Relaxed surfaces of Fe2CoNi (P2/m)

Miller indices refer to the conventional cell with roughly a = 4.1 Å, b = 2.7 Å, c = 8.2 Å, beta = 96.9°. A slab's termination, or an adsorbate's site, needn't be the most stable one. Unless it was free, the lattice is the bulk crystal's, which may come from another functional.

A (001) slab (4 Co, 8 Fe and 4 Ni atoms, net moment 34.7 μB), relaxed in r2SCAN:
16
Lattice="2.758 0 0 0 4.097 0 0 0 28.4546" pbc="T T F"
Fe 0 1.036 7.088
Ni 1.379 3.085 7.279
Co 1.379 1.031 9.131
Fe 0 3.08 9.211
Fe 0 1.028 11.159
Co 1.379 3.077 11.214
Ni 1.379 0.99 13.145
Fe 0 3.005 13.288
Fe 0 0.381 15.166
Ni 1.379 2.395 15.31
Co 1.379 0.309 17.24
Fe 0 2.357 17.296
Fe 0 0.305 19.243
Co 1.379 2.355 19.324
Ni 1.379 0.301 21.175
Fe 0 2.35 21.366

A (100) slab (6 Co, 12 Fe and 6 Ni atoms, net moment 52 μB), relaxed in r2SCAN:
24
Lattice="2.758 0 0 0 8.1277 0 0 0 24.7994" pbc="T T F"
Fe 0 0.978 7.255
Ni 1.379 3.065 7.308
Fe 0 5.16 7.282
Co 1.379 7.131 7.546
Fe 0 3.154 9.199
Co 1.379 1.136 9.303
Ni 1.379 5.178 9.425
Fe 0 7.228 9.452
Ni 1.379 3.215 11.184
Fe 0 1.229 11.328
Fe 0 5.279 11.521
Co 1.379 7.355 11.471
Co 1.379 1.489 13.328
Fe 0 3.566 13.278
Fe 0 7.616 13.472
Ni 1.379 5.629 13.615
Fe 0 1.616 15.348
Ni 1.379 3.667 15.375
Co 1.379 7.709 15.496
Fe 0 5.691 15.601
Co 1.379 1.714 17.253
Fe 0 3.685 17.518
Ni 1.379 5.78 17.492
Fe 0 7.866 17.545

A (11-2) slab (12 Co, 24 Fe and 12 Ni atoms, net moment 102.7 μB), relaxed in r2SCAN:
48
Lattice="4.9388 0 0 1.2686 9.1112 0 0 0 24.6068" pbc="T T F"
Fe 0.822 4.435 7.018
Fe 2.382 6.748 7.124
Fe 4.224 2.131 7.156
Fe 3.938 8.982 7.244
Ni 3.299 4.411 7.349
Co 4.834 6.684 7.34
Ni 1.783 2.187 7.408
Co 1.468 9.009 7.373
Ni 1.592 5.502 9.014
Ni 5.101 3.309 9.131
Co 3.107 7.816 9.243
Fe 5.584 7.826 9.243
Fe 0.984 0.996 9.295
Co 3.468 1.055 9.26
Fe 2.612 3.338 9.349
Fe 4.075 5.568 9.287
Fe 0.892 4.531 11.243
Fe 2.159 6.595 11.205
Fe 3.897 9.029 11.245
Co 1.802 2.191 11.315
Fe 4.306 2.198 11.293
Ni 4.606 6.784 11.275
Co 1.417 8.962 11.286
Ni 3.405 4.468 11.464
Ni 3.121 7.791 13.143
Fe 0.951 0.95 13.314
Co 3.455 0.957 13.292
Co 5.109 3.297 13.321
Ni 1.919 5.476 13.332
Fe 2.629 3.23 13.361
Fe 4.367 5.664 13.401
Fe 5.634 7.728 13.364
Co 1.789 2.093 15.347
Fe 4.273 2.152 15.312
Fe 2.451 6.691 15.319
Fe 3.914 8.921 15.258
Fe 0.942 4.434 15.364
Co 3.419 4.443 15.363
Ni 1.424 8.95 15.476
Ni 4.933 6.757 15.593
Ni 3.474 0.96 17.199
Co 5.058 3.25 17.234
Co 1.691 5.575 17.267
Ni 3.227 7.848 17.258
Fe 2.588 3.277 17.363
Fe 1.033 1.017 17.45
Fe 4.143 5.511 17.483
Fe 5.704 7.825 17.589

A (112) slab (12 Co, 24 Fe and 12 Ni atoms, net moment 103.2 μB), relaxed in r2SCAN:
48
Lattice="4.9388 0 0 2.4904 9.5017 0 0 0 24.155" pbc="T T F"
Fe 3.354 6.52 7.05
Fe 6.675 8.943 7.148
Fe 2.466 1.729 7.18
Fe 5.484 4.156 7.186
Co 4.928 1.773 7.335
Ni 5.825 6.642 7.292
Co 4.193 8.884 7.253
Ni 3.008 4.071 7.408
Fe 0.888 0.538 9.146
Fe 1.831 5.348 9.065
Ni 4.278 5.493 9.084
Co 2.599 7.707 9.108
Fe 5.064 7.797 9.147
Co 3.358 0.587 9.194
Ni 1.592 2.85 9.206
Fe 4.042 2.971 9.241
Fe 5.24 4.13 10.969
Ni 2.746 4.271 11.043
Co 5.979 6.525 11.065
Fe 3.514 6.57 11.088
Fe 6.755 8.844 11.12
Ni 4.998 1.639 11.17
Fe 2.496 1.782 11.22
Co 4.283 8.893 11.159
Fe 3.711 2.93 12.935
Ni 1.21 3.073 12.985
Co 4.415 5.321 12.996
Fe 1.943 5.369 13.035
Ni 3.461 0.441 13.112
Fe 5.184 7.644 13.067
Co 2.719 7.689 13.09
Fe 0.967 0.582 13.186
Fe 2.165 1.741 14.913
Ni 4.615 1.862 14.949
Co 2.849 4.125 14.961
Fe 5.32 4.174 15.008
Fe 3.634 6.417 15.008
Co 6.098 6.507 15.047
Ni 4.42 8.721 15.071
Fe 6.866 8.866 15.09
Ni 3.199 0.641 16.747
Co 1.279 2.939 16.82
Co 4.505 5.33 16.902
Ni 2.873 7.572 16.863
Fe 0.723 0.556 16.969
Fe 3.741 2.983 16.975
Fe 2.023 5.271 17.007
Fe 5.344 7.694 17.105
